Relaxed structures: Fm-3m Al(100) on I4/mmm Sr2ZnN2(001)

9 cells of Al(100) on 5 of Sr2ZnN2(001), with [01-1] along [2-10]; the film is strained by +1.8% and +1.8% in the plane and −1.8% along its normal. The learned potential PET-MAD placed the film on the substrate, for up to three pairs of terminations. DFT then relaxed up to 6 Å on each side of the interface, with the rest of the substrate held and the rest of the film rigid, and the same atoms of each slab alone.

The interface (Al54N40Sr40Zn20), relaxed in r2SCAN+rVV10:
154
Lattice="3.8412 7.6824 0 -7.6824 3.8412 0 0 0 50.4" pbc="T T F"
Sr -7.677 3.843 6.939
Sr -3.836 3.843 6.939
Sr 0.005 3.843 6.939
Sr -3.836 7.684 6.939
Sr 0.005 7.684 6.939
N -1.917 1.92 7.229
N -5.758 5.762 7.229
N -1.917 5.762 7.229
N 1.924 5.762 7.229
N -1.917 9.603 7.229
Zn -1.919 1.922 9.049
Zn -5.76 5.763 9.049
Zn -1.919 5.763 9.049
Zn 1.922 5.763 9.049
Zn -1.919 9.604 9.049
N -1.922 1.92 10.873
N -5.763 5.762 10.873
N -1.922 5.762 10.873
N 1.92 5.762 10.873
N -1.922 9.603 10.873
Sr -3.845 3.841 11.055
Sr -0.004 3.841 11.055
Sr -3.845 7.682 11.055
Sr -0.004 7.682 11.055
Sr 3.837 7.682 11.055
Sr -1.921 1.921 13.4
Sr -5.762 5.762 13.4
Sr -1.921 5.762 13.4
Sr 1.921 5.762 13.4
Sr -1.921 9.603 13.4
N 0 0 13.596
N -3.841 3.841 13.596
N 0 3.841 13.596
N -3.841 7.682 13.596
N 0 7.682 13.596
Zn 0 0 15.422
Zn -3.841 3.841 15.422
Zn 0 3.841 15.422
Zn -3.841 7.682 15.422
Zn 0 7.682 15.422
N 0 0 17.248
N -3.841 3.841 17.248
N 0 3.841 17.248
N -3.841 7.682 17.248
N 0 7.682 17.248
Sr -1.921 1.921 17.444
Sr -5.762 5.762 17.444
Sr -1.921 5.762 17.444
Sr 1.921 5.762 17.444
Sr -1.921 9.603 17.444
Sr 0 0 19.791
Sr -3.841 3.841 19.791
Sr 0 3.841 19.791
Sr -3.841 7.682 19.791
Sr 0 7.682 19.791
N -1.921 1.921 19.988
N -5.762 5.762 19.988
N -1.921 5.762 19.988
N 1.921 5.762 19.988
N -1.921 9.603 19.988
Zn -1.921 1.921 21.814
Zn -5.762 5.762 21.814
Zn -1.921 5.762 21.814
Zn 1.921 5.762 21.814
Zn -1.921 9.603 21.814
N -1.921 1.921 23.64
N -5.762 5.762 23.64
N -1.921 5.762 23.64
N 1.921 5.762 23.64
N -1.921 9.603 23.64
Sr 0 0 23.836
Sr -3.841 3.841 23.836
Sr 0 3.841 23.836
Sr -3.841 7.682 23.836
Sr 0 7.682 23.836
Sr -1.909 1.911 26.203
Sr -5.774 5.773 26.202
Sr -1.91 5.775 26.202
Sr 1.921 5.763 26.178
Sr -1.931 9.592 26.202
N -0.004 3.834 26.306
N -7.676 3.85 26.308
N -3.832 7.678 26.306
N -0.007 7.688 26.307
N -3.841 3.843 26.705
Zn -0.026 3.858 28.126
Zn -3.858 7.662 28.127
Zn 0.013 7.711 28.127
Zn -3.818 11.511 28.129
Zn -3.844 3.847 28.515
N -0.046 3.877 29.925
N -3.881 7.652 29.926
N 0.025 7.731 29.927
N -3.809 11.494 29.928
Sr -5.855 5.931 30.347
Sr -1.758 5.852 30.348
Sr -1.833 1.767 30.351
N -3.845 3.853 30.397
Sr 1.923 5.772 30.381
Sr -2.083 9.511 30.351
Al -3.847 3.853 32.195
Al -1.449 2.722 33.635
Al -6.199 5.1 33.643
Al 0.009 5.192 33.612
Al -2.632 6.289 33.637
Al -5.103 7.743 33.606
Al 1.3 7.759 33.613
Al -1.177 9.205 33.645
Al -3.817 10.312 33.606
Al -0.61 0.738 35.499
Al 0.646 3.244 35.498
Al 1.94 5.829 35.536
Al -0.649 7.123 35.502
Al -3.158 8.38 35.501
Al -3.192 2.028 35.583
Al -5.707 3.281 35.584
Al -1.94 4.541 35.583
Al -4.451 5.795 35.583
Al -1.252 2.627 37.445
Al -6.394 5.195 37.445
Al 0.005 5.188 37.406
Al -2.539 6.482 37.446
Al -5.1 7.738 37.407
Al 1.296 7.766 37.405
Al -1.266 9.022 37.446
Al -3.809 10.317 37.406
Al -3.823 3.911 37.465
Al -0.622 0.71 39.464
Al -3.182 1.99 39.464
Al -5.743 3.271 39.464
Al 0.659 3.271 39.464
Al -1.902 4.551 39.464
Al -4.463 5.831 39.464
Al 1.939 5.831 39.464
Al -0.621 7.112 39.464
Al -3.182 8.392 39.464
Al -1.261 2.631 41.448
Al -3.821 3.912 41.448
Al -6.382 5.192 41.448
Al 0.02 5.192 41.448
Al -2.541 6.472 41.448
Al -5.102 7.753 41.448
Al 1.3 7.753 41.448
Al -1.261 9.033 41.448
Al -3.821 10.314 41.448
Al -0.62 0.709 43.45
Al -3.181 1.989 43.45
Al -5.742 3.27 43.45
Al 0.66 3.269 43.45
Al -1.901 4.55 43.45
Al -4.461 5.83 43.45
Al 1.941 5.83 43.45
Al -0.62 7.111 43.45
Al -3.181 8.391 43.45

The strained slab of Fm-3m Al(100) alone (Al54), relaxed in r2SCAN+rVV10:
54
Lattice="3.8412 7.6824 0 -7.6824 3.8412 0 0 0 23.04" pbc="T T F"
Al -1.26 2.635 6.614
Al -3.821 3.916 6.614
Al -6.382 5.196 6.614
Al 0.02 5.196 6.614
Al -2.541 6.476 6.614
Al -5.101 7.757 6.614
Al 1.3 7.757 6.614
Al -1.26 9.037 6.614
Al -3.821 10.318 6.614
Al -0.62 0.715 8.556
Al -3.181 1.995 8.556
Al -5.742 3.275 8.556
Al 0.66 3.275 8.556
Al -1.901 4.556 8.556
Al -4.462 5.836 8.556
Al 1.94 5.836 8.556
Al -0.62 7.117 8.556
Al -3.181 8.397 8.556
Al -1.261 2.635 10.464
Al -3.821 3.916 10.464
Al -6.382 5.196 10.464
Al 0.02 5.196 10.464
Al -2.541 6.476 10.464
Al -5.102 7.757 10.464
Al 1.3 7.757 10.464
Al -1.261 9.037 10.464
Al -3.821 10.318 10.464
Al -0.621 0.715 12.515
Al -3.181 1.995 12.515
Al -5.742 3.276 12.515
Al 0.66 3.276 12.515
Al -1.901 4.556 12.515
Al -4.462 5.836 12.515
Al 1.94 5.836 12.515
Al -0.621 7.117 12.515
Al -3.181 8.397 12.515
Al -1.26 2.636 14.499
Al -3.82 3.917 14.499
Al -6.381 5.197 14.499
Al 0.021 5.197 14.499
Al -2.54 6.477 14.499
Al -5.101 7.758 14.499
Al 1.301 7.758 14.499
Al -1.26 9.038 14.499
Al -3.82 10.319 14.499
Al -0.619 0.714 16.501
Al -3.18 1.994 16.501
Al -5.741 3.274 16.501
Al 0.661 3.274 16.501
Al -1.9 4.555 16.501
Al -4.46 5.835 16.501
Al 1.942 5.835 16.501
Al -0.619 7.116 16.501
Al -3.18 8.396 16.501
